Relaxed structures from a DFT study of a Si dangling bond (backed by three Si, a centre of the Pb family) near the interface of Si2N2O on Si(001)

They can include metastable forms and reference structures, such as a clean host or a free molecule. Learned potentials proposed many of the starting structures, and made any amorphous part.

A reaction's end (H8N50O25Si161, charge +1, net moment 1 μB), relaxed in r2SCAN:
244
Lattice="11.5491 0 0 0 11.5491 0 -0.0578 0.2343 28.0609" pbc="T T T"
O 7.358 7.476 0.105
N 11.324 0.233 0.173
N 3.5 3.332 0.364
Si 9.489 3.913 0.72
Si 6.538 11.482 0.673
Si 1.381 0.331 0.896
Si 5.101 3.7 0.922
Si 5.895 7.629 0.87
Si 1.363 7.766 0.914
Si 9.699 0.098 0.987
Si 10.476 7.806 0.993
Si 2.074 4.022 1.146
Si 1.898 9.807 2.04
Si 5.816 1.809 2.101
Si 9.621 5.87 2.081
Si 5.964 9.643 2.099
Si 5.587 5.708 2.187
Si 9.524 2.063 2.25
Si 9.756 9.673 2.252
Si 1.671 2.084 2.414
Si 1.921 5.98 2.369
Si 7.644 5.811 3.447
Si 3.9 9.756 3.375
Si 3.809 1.916 3.48
Si 7.623 1.987 3.59
Si 11.472 5.773 3.599
Si 7.786 9.616 3.57
Si 0.092 9.746 3.616
Si 11.358 2.04 3.741
Si 3.828 5.926 3.689
Si 3.832 0.044 4.879
Si 3.835 3.878 4.865
Si 7.671 3.934 4.896
Si 7.682 7.701 4.912
Si 11.534 7.764 4.916
Si 3.869 7.895 4.911
Si 7.698 11.579 4.91
Si 11.511 0.073 5.01
Si 11.476 3.945 5.048
Si 5.742 3.934 6.248
Si 1.93 0.071 6.286
Si 5.756 0.057 6.255
Si 1.931 3.892 6.266
Si 9.541 3.932 6.335
Si 9.604 7.746 6.295
Si 1.928 7.783 6.266
Si 5.768 7.799 6.298
Si 9.578 11.592 6.332
Si 1.926 1.993 7.645
Si 5.761 2.006 7.607
Si 1.943 5.825 7.605
Si 5.735 5.838 7.634
Si 1.906 9.699 7.645
Si 9.582 1.991 7.663
Si 9.588 5.837 7.686
Si 5.76 9.72 7.663
Si 9.576 9.672 7.682
Si -0.015 1.996 8.987
Si 3.848 2.017 8.992
Si 7.657 2.001 9.009
Si 0.015 5.798 8.973
Si 3.823 5.815 9.012
Si 7.65 5.831 9.022
Si -0.011 9.689 9.004
Si 3.828 9.711 9.022
Si 7.656 9.717 9.051
Si -0.01 0.086 10.348
Si 0.019 7.723 10.305
Si 3.819 7.749 10.335
Si 3.838 0.123 10.37
Si 7.658 0.114 10.404
Si 0.003 3.896 10.386
Si 3.816 3.9 10.413
Si 7.665 3.899 10.405
Si 7.643 7.76 10.355
Si 9.628 7.743 11.608
Si 1.909 0.151 11.72
Si 9.621 3.89 11.747
Si 1.912 7.747 11.704
Si 5.718 7.729 11.706
Si 9.621 11.64 11.706
Si 5.731 0.124 11.779
Si 1.895 3.892 11.814
Si 5.737 3.879 11.781
Si 9.631 9.652 12.943
Si 9.614 5.874 13.016
Si 1.906 9.731 12.957
Si 5.698 9.673 12.996
Si 9.682 1.967 13.146
Si 5.74 5.81 13.102
Si 1.913 5.853 13.133
Si 1.881 1.987 13.254
Si 5.724 2.02 13.256
Si 7.677 9.547 14.207
Si 3.772 9.691 14.343
Si 0 9.808 14.282
Si 7.71 5.846 14.396
Si 11.478 5.965 14.422
Si 7.763 1.91 14.493
Si 3.854 5.813 14.515
Si 3.779 1.958 14.698
Si 11.511 2.011 14.693
Si 7.675 11.367 15.606
Si 8.087 3.937 15.728
Si 3.77 7.804 15.736
Si 7.603 7.756 15.744
Si -0.025 7.981 15.676
Si 11.465 4.137 15.892
Si 3.793 11.432 15.918
Si 11.446 11.474 15.943
Si 3.657 3.989 16.052
H 6.552 3.848 16.186
Si 9.559 8.221 16.918
Si 5.85 10.695 16.893
Si 1.844 7.865 17.094
Si 5.647 8.179 17.068
Si 9.384 11.126 17.174
Si 1.827 11.105 17.271
Si 5.557 3.632 17.398
Si 9.679 4.41 17.406
Si 1.711 4.645 17.352
O 9.319 1.032 17.992
N 1.658 6.299 18.042
N 1.903 9.444 17.988
N 9.105 9.593 18.058
N 6.038 2.193 18.271
O 5.318 7.275 18.441
O 1.468 3.501 18.514
Si 9.765 6.59 18.501
N 1.936 0.665 18.611
N 6.259 4.686 18.599
Si 6.145 0.476 18.736
N 8.25 7.158 19.108
Si 1.729 2.203 19.44
Si 5.49 5.994 19.442
Si 8.873 1.464 19.478
Si 6.671 3.268 19.495
Si 8.299 8.86 19.489
N 4.853 11.204 19.61
Si 3.314 0.341 19.724
Si 1.108 6.553 19.71
N 11.01 7.039 19.673
Si 1.652 9.452 19.694
N 7.501 0.507 19.862
N 8.281 3.043 19.926
O 6.817 9.403 19.93
N 3.386 2.056 19.965
N 4.109 5.136 20.009
H 7.918 6.697 19.952
O 0.07 9.651 20.022
N 2.102 7.908 20.348
O 10.137 1.169 20.442
N 2.512 10.628 20.611
Si 4.133 3.407 20.688
Si 10.842 8.41 20.74
O 5.739 3.129 20.833
N 1.339 5.303 20.796
O 6.276 6.474 20.837
Si 5.511 10.009 20.763
N 0.823 2.476 20.956
N 9.223 8.796 20.952
Si 2.998 5.47 21.259
N 4.728 8.585 21.435
Si 7.495 0.35 21.587
Si 10.856 2.062 21.6
Si 8.453 3.282 21.67
O 10.062 3.5 21.77
Si 1.346 3.892 21.808
Si 3.074 8.13 21.822
N 3.066 3.876 21.889
N 6.028 11.15 21.983
H 7.713 4.464 22.088
Si 5.908 7.451 22.123
O -0.019 8.212 22.198
Si 2.417 10.782 22.288
N 8.713 10.99 22.332
N 8.046 1.789 22.468
N 3.051 6.582 22.528
Si 8.68 9.306 22.494
O 3.611 0.196 22.695
N 7.161 8.489 22.752
O 1.069 11.426 22.849
N 2.599 9.265 22.998
Si 5.126 0.337 23.216
N 10.75 1.428 23.22
Si 9.135 0.726 23.412
N 5.162 2.05 23.375
N 0.803 4.259 23.444
H 6.045 2.539 23.451
N 5.379 6.386 23.469
H 6.783 8.817 23.643
Si 11.097 8.084 23.76
Si 0.812 1.087 23.901
O 7.942 6.064 23.86
N 10.531 6.505 23.937
N 9.729 9.136 23.92
N 2.196 2.129 23.965
Si 3.772 5.977 24.006
Si 3.87 2.611 24.311
Si 11.314 5.107 24.427
N 3.49 4.319 24.453
Si 6.526 5.965 24.617
Si 1.884 3.682 24.687
Si 2.197 9.368 24.657
Si 9.206 5.948 24.821
N 5.392 11.361 24.808
N 0.878 8.227 24.856
N 8.511 11.575 24.901
N 9.868 4.357 25.013
H 1.791 10.709 24.951
H 5.215 10.411 25.109
O 6.548 4.463 25.222
Si 9.196 10.044 25.287
N 3.208 6.796 25.414
O 0.563 0.716 25.46
O 6.431 7.11 25.779
O 3.455 9.306 25.751
N 0.676 5.532 25.872
Si 1.511 6.988 25.883
N 4.123 2.075 25.974
Si 5.409 0.969 26.075
N 6.853 1.953 26.144
O 8.065 9.197 26.107
O 8.915 6.692 26.237
N 9.787 1.744 26.322
N 1.625 3.236 26.347
O 10.402 10.499 26.287
Si 8.251 0.986 26.372
Si 9.755 3.439 26.446
Si 10.972 0.484 26.55
Si 6.867 3.621 26.6
Si 7.697 7.708 26.607
Si 3.55 7.951 26.662
Si 2.938 2.431 27.154
Si 0.792 4.422 27.266
N 8.362 3.886 27.365
N 1.988 7.673 27.399
O 5.445 11.644 27.457
O 5.772 4.24 27.574
H 10.019 8.184 27.64
N 10.78 3.991 27.695
O 4.718 8.025 27.738
O 2.407 1.008 27.792
N 8.139 0.288 28.004

A reaction's end (H8N50O25Si161, charge +1, net moment 1 μB), relaxed in HSE06:
244
Lattice="11.5491 0 0 0 11.5491 0 -0.0578 0.2343 28.0609" pbc="T T T"
O 7.343 7.488 0.097
N 11.326 0.228 0.169
N 3.503 3.325 0.373
Si 9.503 3.912 0.724
Si 6.548 11.498 0.672
Si 1.378 0.332 0.891
Si 5.096 3.69 0.942
Si 5.883 7.634 0.857
Si 1.362 7.76 0.907
Si 9.706 0.103 0.977
Si 10.475 7.806 1.013
Si 2.078 4.019 1.14
Si 1.892 9.804 2.045
Si 5.817 1.807 2.132
Si 9.624 5.866 2.097
Si 5.96 9.65 2.097
Si 5.586 5.713 2.195
Si 9.533 2.064 2.257
Si 9.758 9.681 2.26
Si 1.676 2.085 2.418
Si 1.922 5.978 2.37
Si 3.896 9.761 3.376
Si 3.807 1.911 3.494
Si 7.643 5.814 3.454
Si 7.633 1.99 3.602
Si 11.476 5.776 3.605
Si 7.783 9.621 3.569
Si 0.093 9.749 3.622
Si 11.364 2.041 3.749
Si 3.827 5.93 3.695
Si 3.83 0.041 4.895
Si 3.833 3.881 4.876
Si 7.671 3.94 4.908
Si 7.683 7.705 4.916
Si 11.533 7.765 4.923
Si 3.864 7.9 4.918
Si 7.7 11.579 4.918
Si 11.515 0.075 5.022
Si 11.48 3.949 5.059
Si 1.928 0.071 6.303
Si 5.759 0.062 6.261
Si 1.931 3.893 6.279
Si 5.743 3.935 6.256
Si 9.543 3.935 6.343
Si 1.924 7.787 6.275
Si 5.768 7.804 6.299
Si 9.603 7.752 6.3
Si 9.579 11.595 6.34
Si 5.76 2.008 7.617
Si 1.938 5.83 7.616
Si 5.735 5.844 7.64
Si 1.923 1.994 7.66
Si 9.581 1.994 7.672
Si 9.587 5.844 7.693
Si 1.899 9.697 7.661
Si 5.763 9.723 7.667
Si 9.578 9.676 7.689
Si -0.019 2.001 8.999
Si 3.849 2.023 9
Si 7.657 2.007 9.018
Si 0.01 5.799 8.983
Si 3.824 5.817 9.016
Si 7.649 5.832 9.029
Si -0.02 9.691 9.022
Si 3.831 9.716 9.021
Si 7.659 9.722 9.055
Si 0.005 7.723 10.32
Si 3.825 7.757 10.331
Si -0.018 0.093 10.364
Si 3.836 0.123 10.367
Si 7.66 0.117 10.409
Si -0.006 3.9 10.398
Si 3.815 3.905 10.418
Si 7.66 3.904 10.415
Si 7.646 7.766 10.358
Si 9.615 7.726 11.636
Si 9.615 0.106 11.728
Si 1.913 0.166 11.722
Si 5.722 7.725 11.708
Si 1.917 7.758 11.691
Si 5.728 0.13 11.774
Si 1.893 3.899 11.814
Si 5.733 3.882 11.793
Si 9.613 3.893 11.763
Si 1.905 9.742 12.946
Si 9.626 9.654 12.944
Si 5.695 9.678 12.986
Si 5.746 5.818 13.113
Si 1.921 5.871 13.111
Si 9.573 5.859 13.057
Si 9.655 1.983 13.176
Si 1.887 1.997 13.258
Si 5.717 2.009 13.253
Si 7.672 9.54 14.206
Si 3.768 9.696 14.338
Si 0.003 9.828 14.279
Si 11.494 5.993 14.389
Si 7.732 1.941 14.526
Si 3.848 5.803 14.507
Si 7.676 5.777 14.467
Si 3.785 1.986 14.707
Si 11.515 2.041 14.691
Si 7.652 11.368 15.588
Si 7.595 7.75 15.731
Si 3.771 7.804 15.718
Si -0.028 8 15.664
Si -0.005 4.191 15.846
Si 7.812 3.892 15.899
Si 3.794 11.439 15.906
Si 11.435 11.495 15.937
Si 3.804 4.003 16.079
Si 9.552 8.228 16.91
Si 5.842 10.686 16.897
Si 1.848 7.866 17.089
Si 5.647 8.172 17.06
Si 5.891 3.663 17.232
Si 9.361 11.119 17.168
Si 9.727 4.43 17.312
Si 1.795 4.646 17.329
Si 1.824 11.101 17.267
O 9.283 1.001 18.003
N 1.684 6.305 18.026
N 1.9 9.444 17.98
N 9.1 9.592 18.043
N 6.085 2.19 18.258
H 10.055 3.357 18.27
O 5.324 7.253 18.417
O 1.499 3.496 18.478
Si 9.77 6.589 18.465
N 1.938 0.656 18.606
N 6.303 4.684 18.622
Si 6.156 0.495 18.729
N 8.261 7.163 19.085
Si 1.731 2.206 19.422
Si 5.499 5.97 19.421
Si 8.848 1.457 19.487
Si 6.641 3.256 19.506
Si 8.301 8.855 19.477
N 11.022 7.043 19.64
N 4.86 11.211 19.6
Si 3.318 0.34 19.713
Si 1.116 6.555 19.686
Si 1.658 9.451 19.69
N 7.495 0.48 19.874
H 7.9 6.683 19.903
O 6.819 9.395 19.922
N 3.372 2.049 19.963
N 8.244 3.015 19.96
N 4.107 5.128 19.993
O 0.083 9.649 20.03
N 2.109 7.906 20.337
O 10.124 1.169 20.439
N 2.528 10.623 20.609
Si 4.118 3.411 20.66
Si 10.847 8.398 20.72
O 5.708 3.115 20.84
N 1.343 5.309 20.78
O 6.265 6.473 20.823
Si 5.518 10.014 20.75
N 0.808 2.489 20.931
N 9.231 8.796 20.936
Si 3 5.471 21.241
N 4.732 8.592 21.43
Si 7.494 0.338 21.591
Si 10.846 2.065 21.586
Si 8.437 3.261 21.676
O 10.046 3.491 21.778
Si 1.341 3.897 21.787
Si 3.082 8.131 21.803
N 3.058 3.877 21.875
N 6.026 11.14 21.989
H 7.696 4.434 22.119
Si 5.907 7.448 22.103
O -0.035 8.181 22.186
Si 2.424 10.774 22.285
N 8.71 10.977 22.34
N 8.043 1.768 22.482
N 3.068 6.582 22.509
Si 8.684 9.294 22.479
N 7.168 8.475 22.736
O 3.615 11.719 22.734
O 1.082 11.432 22.839
N 2.586 9.252 22.986
Si 5.134 0.324 23.226
N 10.755 1.42 23.207
Si 9.142 0.717 23.402
N 5.166 2.034 23.392
H 6.041 2.538 23.408
N 0.8 4.259 23.434
N 5.383 6.391 23.468
H 6.78 8.818 23.613
Si 11.091 8.071 23.747
Si 0.814 1.089 23.886
O 7.944 6.054 23.873
N 9.731 9.129 23.913
N 2.195 2.134 23.962
Si 3.775 5.976 23.988
N 10.525 6.498 23.953
Si 3.867 2.61 24.301
N 3.49 4.32 24.441
Si 11.311 5.098 24.423
Si 6.525 5.981 24.621
Si 2.185 9.352 24.641
Si 1.886 3.689 24.674
Si 9.203 5.942 24.835
N 0.872 8.21 24.844
N 5.411 11.359 24.824
H 1.758 10.687 24.937
N 8.531 11.579 24.906
N 9.871 4.356 25.029
H 5.198 10.422 25.136
O 6.544 4.494 25.262
Si 9.209 10.043 25.277
O 0.562 0.715 25.447
N 3.204 6.794 25.403
O 3.438 9.302 25.745
O 6.434 7.139 25.768
N 0.686 5.517 25.864
Si 1.509 6.979 25.868
N 4.126 2.082 25.971
Si 5.422 0.986 26.068
N 6.868 1.964 26.146
O 8.089 9.2 26.114
O 8.905 6.688 26.248
N 9.796 1.744 26.334
N 1.636 3.237 26.341
O 10.411 10.496 26.285
Si 8.261 0.988 26.368
Si 10.976 0.48 26.539
Si 9.765 3.438 26.455
Si 6.881 3.627 26.613
Si 7.698 7.718 26.601
Si 3.539 7.948 26.649
Si 2.942 2.433 27.148
Si 0.801 4.417 27.255
N 8.377 3.883 27.38
N 1.978 7.664 27.391
O 5.452 11.682 27.467
O 5.798 4.213 27.617
N 10.793 3.989 27.704
O 4.696 8.018 27.74
H 10.007 8.172 27.665
O 2.406 1.017 27.8
N 8.145 0.298 28.01

A reaction's end (H8N50O25Si161, charge +1, net moment 1 μB), relaxed in HSE06:
244
Lattice="11.5491 0 0 0 11.5491 0 -0.0578 0.2343 28.0609" pbc="T T T"
O 7.348 7.487 0.097
N 11.328 0.23 0.169
N 3.508 3.322 0.375
Si 9.505 3.912 0.727
Si 6.547 11.495 0.677
Si 1.381 0.327 0.896
Si 5.103 3.692 0.943
Si 5.887 7.632 0.862
Si 1.358 7.756 0.91
Si 9.705 0.101 0.982
Si 10.472 7.803 1.011
Si 2.083 4.013 1.148
Si 1.888 9.799 2.04
Si 5.818 1.805 2.124
Si 9.62 5.865 2.094
Si 5.96 9.648 2.094
Si 5.582 5.712 2.191
Si 9.529 2.06 2.253
Si 9.753 9.678 2.256
Si 1.671 2.078 2.416
Si 1.917 5.974 2.369
Si 3.892 9.755 3.373
Si 3.804 1.909 3.487
Si 7.638 5.81 3.453
Si 7.629 1.986 3.6
Si 11.47 5.77 3.603
Si 7.78 9.615 3.57
Si 0.088 9.743 3.619
Si 11.358 2.038 3.746
Si 3.821 5.926 3.692
Si 3.826 3.875 4.865
Si 7.664 3.934 4.902
Si 7.673 7.701 4.914
Si 11.524 7.76 4.917
Si 3.856 7.895 4.911
Si 3.819 11.587 4.884
Si 7.691 11.575 4.913
Si 11.504 0.07 5.013
Si 11.47 3.942 5.053
Si 5.732 3.929 6.249
Si 1.917 0.066 6.294
Si 5.745 0.053 6.254
Si 1.923 3.889 6.27
Si 9.534 3.932 6.34
Si 9.594 7.745 6.297
Si 1.915 7.781 6.269
Si 5.755 7.796 6.296
Si 9.57 11.588 6.335
Si 1.911 1.991 7.649
Si 5.745 2.001 7.607
Si 1.929 5.822 7.608
Si 5.719 5.835 7.633
Si 9.568 1.989 7.664
Si 9.574 5.836 7.69
Si 1.886 9.693 7.651
Si 5.741 9.715 7.66
Si 9.564 9.669 7.685
Si 3.832 2.013 8.994
Si 7.641 1.997 9.009
Si 11.518 1.992 8.991
Si 0 5.794 8.977
Si 3.808 5.811 9.013
Si 7.633 5.827 9.021
Si 3.809 9.706 9.021
Si 7.636 9.713 9.043
Si 11.52 9.682 9.016
Si -0.008 7.713 10.318
Si 3.801 7.745 10.335
Si 7.621 7.76 10.348
Si 3.818 0.117 10.368
Si 7.634 0.105 10.397
Si -0.022 3.891 10.39
Si 3.799 3.897 10.413
Si 7.64 3.895 10.404
Si 11.519 11.634 10.355
Si 9.592 7.727 11.616
Si 1.894 0.149 11.725
Si 9.591 3.883 11.748
Si 1.894 7.741 11.706
Si 5.7 7.732 11.701
Si 9.592 11.622 11.701
Si 5.708 0.124 11.773
Si 1.873 3.886 11.81
Si 5.713 3.88 11.787
Si 9.616 9.637 12.947
Si 9.531 5.859 13.029
Si 1.894 9.727 12.958
Si 5.687 9.676 12.991
Si 9.607 1.949 13.131
Si 1.887 5.843 13.13
Si 5.719 5.821 13.099
Si 1.867 1.99 13.259
Si 5.697 2.014 13.254
Si 7.662 9.543 14.207
Si 3.764 9.706 14.337
Si -0.008 9.782 14.286
Si 7.647 5.792 14.449
Si 11.43 5.979 14.382
Si 7.714 1.927 14.516
Si 3.832 5.825 14.506
Si 11.455 1.942 14.637
Si 3.765 1.971 14.716
Si 7.656 11.366 15.599
Si 11.241 4.079 15.736
Si 7.588 7.75 15.73
Si 3.777 7.821 15.724
Si -0.032 7.961 15.697
Si 7.825 3.897 15.861
Si 3.794 11.436 15.922
Si 11.429 11.447 15.948
Si 3.901 4.017 16.064
H 1.139 4.381 16.322
Si 9.537 8.218 16.915
Si 5.847 10.692 16.904
Si 1.869 7.892 17.095
Si 5.654 8.182 17.062
Si 5.951 3.664 17.231
Si 9.365 11.12 17.171
Si 1.832 11.114 17.272
Si 9.641 4.405 17.389
Si 2.148 4.719 17.577
O 9.329 1.015 18.002
N 1.911 9.457 17.994
N 1.738 6.329 18.079
N 9.1 9.588 18.05
N 6.114 2.198 18.261
O 5.327 7.252 18.415
O 1.558 3.517 18.501
Si 9.766 6.592 18.491
N 1.95 0.67 18.616
N 6.341 4.694 18.619
Si 6.176 0.499 18.732
N 8.263 7.161 19.116
Si 5.516 5.971 19.413
Si 8.883 1.458 19.485
Si 1.758 2.202 19.451
Si 6.68 3.265 19.503
Si 8.306 8.862 19.485
N 11.028 7.056 19.648
N 4.878 11.218 19.608
Si 3.338 0.338 19.721
Si 1.118 6.58 19.732
Si 1.664 9.466 19.701
N 7.521 0.493 19.872
N 8.294 3.03 19.939
N 4.101 5.115 19.945
H 7.915 6.694 19.948
O 6.826 9.402 19.929
N 3.401 2.045 19.976
O 0.087 9.663 20.034
O 10.155 1.173 20.442
N 2.11 7.924 20.358
N 2.538 10.631 20.616
Si 4.149 3.404 20.668
Si 10.85 8.419 20.731
O 5.745 3.136 20.837
N 1.362 5.311 20.787
O 6.248 6.468 20.83
Si 5.532 10.025 20.763
N 0.834 2.496 20.941
N 9.235 8.809 20.942
Si 3.023 5.475 21.232
N 4.741 8.605 21.436
Si 7.514 0.35 21.592
Si 10.869 2.067 21.596
Si 8.471 3.274 21.669
O 10.079 3.501 21.773
Si 1.368 3.901 21.808
Si 3.095 8.144 21.817
N 3.089 3.887 21.872
N 6.044 11.158 21.99
H 7.729 4.453 22.093
Si 5.91 7.454 22.112
O -0.029 8.192 22.191
Si 2.436 10.784 22.296
N 8.726 10.989 22.34
N 8.067 1.784 22.472
N 3.094 6.585 22.498
Si 8.69 9.305 22.487
N 7.176 8.479 22.737
O 3.631 11.731 22.725
O 1.096 11.446 22.843
N 2.597 9.261 22.997
Si 5.147 0.339 23.229
N 10.769 1.429 23.213
Si 9.155 0.727 23.41
N 5.172 2.051 23.387
H 6.049 2.548 23.445
N 0.816 4.268 23.435
N 5.394 6.396 23.472
H 6.806 8.792 23.634
Si 11.094 8.075 23.754
Si 0.827 1.099 23.899
O 7.951 6.052 23.868
N 10.532 6.5 23.95
N 9.735 9.133 23.915
N 2.202 2.151 23.961
Si 3.788 5.982 23.993
Si 3.873 2.616 24.312
N 3.499 4.328 24.445
Si 11.319 5.101 24.422
Si 6.536 5.981 24.625
Si 1.893 3.705 24.694
Si 2.186 9.356 24.654
Si 9.21 5.942 24.833
N 0.876 8.209 24.846
N 5.417 11.368 24.822
H 1.749 10.689 24.941
N 8.534 11.585 24.903
N 9.88 4.358 25.023
H 5.208 10.428 25.129
O 6.551 4.492 25.257
Si 9.213 10.05 25.281
N 3.211 6.81 25.394
O 0.572 0.722 25.454
O 6.446 7.142 25.765
O 3.436 9.313 25.756
N 0.71 5.504 25.852
Si 1.518 6.977 25.869
N 4.129 2.081 25.974
Si 5.426 0.987 26.076
N 6.871 1.966 26.143
O 8.094 9.202 26.111
O 8.913 6.691 26.243
N 9.801 1.748 26.326
N 1.642 3.232 26.349
O 10.421 10.502 26.276
Si 8.264 0.992 26.374
Si 10.982 0.486 26.545
Si 9.768 3.441 26.454
Si 6.884 3.628 26.615
Si 7.707 7.721 26.606
Si 3.542 7.954 26.655
Si 2.947 2.427 27.159
Si 0.808 4.412 27.264
N 8.38 3.886 27.375
N 1.983 7.658 27.391
O 5.455 11.675 27.464
O 5.796 4.219 27.609
N 10.794 3.997 27.699
O 4.706 8.018 27.734
H 10.008 8.173 27.661
O 2.41 1.008 27.799
N 8.146 0.297 28.005
